Relaxed structures from a DFT study of an ordered monolayer of the alkene C4H8 (Ge-H* + R-CH=CH2 → Ge-CH2CH2R*, R = ethyl) on Ge(100)-(2×1), with one H on each dimer atom; 3.13 molecules per nm², 1 per cell

They can include metastable forms, forms that only their symmetry keeps from distorting, and reference structures, such as a clean host or a free molecule. Many lattices were held, and may come from another functional. Learned potentials proposed many of the starting structures, and made any amorphous part.

A free molecule (4 C and 8 H atoms), relaxed in rev-vdW-DF2:
12
pbc="F F F"
C 0.084 0.206 -1.988
C -0.405 -0.273 -0.842
C 0.386 -0.487 0.413
C -0.14 0.354 1.585
H -0.546 0.35 -2.867
H 1.141 0.467 -2.089
H -1.474 -0.519 -0.781
H 1.447 -0.253 0.224
H 0.341 -1.555 0.693
H 0.432 0.156 2.503
H -1.198 0.126 1.791
H -0.067 1.428 1.358

A free molecule (4 C and 8 H atoms), relaxed in rev-vdW-DF2:
12
pbc="F F F"
C -0.558 -0.004 -1.642
C 0.602 0.001 -0.981
C 0.778 0.002 0.511
C -0.51 0.001 1.329
H -1.521 -0.006 -1.128
H -0.586 -0.005 -2.733
H 1.534 0.003 -1.559
H 1.398 -0.872 0.787
H 1.395 0.879 0.786
H -1.123 0.889 1.112
H -1.12 -0.889 1.112
H -0.286 0.002 2.405

A slab (4 C, 14 Ge and 14 H atoms), relaxed in rev-vdW-DF2 with the first 8 atoms held:
32
Lattice="5.6567 -5.6567 0 2.8284 2.8284 0 0 0 36" pbc="T T F"
H 4.811 -3.675 1
H 6.503 -1.982 1
H 1.98 -0.848 1.007
H 3.677 0.848 1.007
Ge 5.657 -2.828 1.937
Ge 2.828 0 1.937
Ge 4.243 -1.414 3.352
Ge 1.414 1.414 3.352
Ge 5.637 -5.636 4.801
Ge 5.677 -0.021 4.795
Ge 1.419 -1.414 6.172
Ge 7.066 -1.413 6.322
Ge 2.836 -0.001 7.577
Ge 5.645 -2.821 7.817
Ge 1.474 1.333 9.144
Ge 4.17 -1.333 9.176
Ge 3.35 2.281 10.423
Ge 2.31 -2.296 10.486
H 2.98 2.64 11.894
H 4.924 -2.782 12.032
H 6.903 -1.479 12.272
C 2.797 -2.561 12.408
C 4.131 -3.265 12.638
H 2.809 -1.543 12.838
H 4.795 -0.274 12.893
H 6.692 -3.495 13.726
H 5.857 -5.01 14.121
C 4.557 -3.255 14.111
C 5.904 -3.935 14.358
H 4.599 -2.205 14.458
H 3.774 -3.742 14.72
H 6.218 -3.836 15.409

A slab (4 C, 14 Ge and 14 H atoms), relaxed in rev-vdW-DF2 with the first 8 atoms held:
32
Lattice="5.6567 -5.6567 0 2.8284 2.8284 0 0 0 36" pbc="T T F"
H 4.811 -3.675 1
H 6.503 -1.982 1
H 1.98 -0.848 1.007
H 3.677 0.848 1.007
Ge 5.657 -2.828 1.937
Ge 2.828 0 1.937
Ge 4.243 -1.414 3.352
Ge 1.414 1.414 3.352
Ge 5.635 -5.635 4.799
Ge 2.848 -2.848 4.796
Ge 4.242 1.412 6.17
Ge 7.067 -1.411 6.322
Ge 2.829 -0.004 7.574
Ge 5.659 -2.831 7.816
Ge 4.176 -1.335 9.159
Ge 1.483 1.331 9.152
Ge 2.291 -2.276 10.437
Ge 3.341 2.301 10.458
H 7.082 -1.433 11.701
H 2.635 -2.611 11.92
H 6.36 -2.977 12.131
C 2.85 2.725 12.344
C 7.14 -2.255 12.438
H 0.826 0.536 12.748
H 2.881 1.775 12.904
C 6.797 -1.688 13.827
H 5.731 -1.398 13.829
H 4.532 -3.58 13.983
H 6.59 -3.62 14.838
C 7.075 -2.643 14.989
H 8.154 -2.829 15.111
H 6.702 -2.229 15.938

A slab (4 C, 14 Ge and 14 H atoms), relaxed in rev-vdW-DF2 with the first 8 atoms held:
32
Lattice="5.6567 -5.6567 0 2.8284 2.8284 0 0 0 36" pbc="T T F"
H 4.811 -3.675 1
H 6.503 -1.982 1
H 1.98 -0.848 1.007
H 3.677 0.848 1.007
Ge 5.657 -2.828 1.937
Ge 2.828 0 1.937
Ge 4.243 -1.414 3.352
Ge 1.414 1.414 3.352
Ge 8.463 -2.807 4.805
Ge 5.675 -0.019 4.802
Ge 1.416 -1.414 6.179
Ge 7.062 -1.415 6.329
Ge 2.834 -0.003 7.584
Ge 5.653 -2.835 7.823
Ge 4.159 -1.352 9.176
Ge 1.484 1.331 9.162
Ge 5.099 0.533 10.463
Ge 3.341 2.304 10.476
H 5.24 -3.655 11.554
H 5.438 0.195 11.948
H 6.74 -1.752 12.231
C 4.969 -4.318 12.4
C 0.179 0.079 12.35
H 1.183 0.271 12.771
H 2.575 2.069 12.919
H 4.633 -2.519 13.548
C 5.134 -3.495 13.686
H 6.206 -3.275 13.791
C 4.645 -4.133 14.986
H 6.379 -1.407 15.004
H 7.91 -2.304 15.142
H 4.932 -3.511 15.85

A slab (14 Ge and 6 H atoms), relaxed in rev-vdW-DF2 with the first 8 atoms held:
20
Lattice="5.6567 -5.6567 0 2.8284 2.8284 0 0 0 36" pbc="T T F"
H 4.811 -3.675 1
H 6.503 -1.982 1
H 1.98 -0.848 1.007
H 3.677 0.848 1.007
Ge 5.657 -2.828 1.937
Ge 2.828 0 1.937
Ge 4.243 -1.414 3.352
Ge 1.414 1.414 3.352
Ge 2.849 -2.849 4.796
Ge 8.462 -2.806 4.801
Ge 1.418 -1.414 6.168
Ge 7.064 -1.412 6.324
Ge 2.834 -0.001 7.57
Ge 5.648 -2.823 7.822
Ge 1.494 1.339 9.149
Ge 4.16 -1.326 9.165
Ge 2.295 -2.29 10.461
Ge 0.522 -0.518 10.455
H 0.132 -0.129 11.91
H 5.507 0.147 11.916
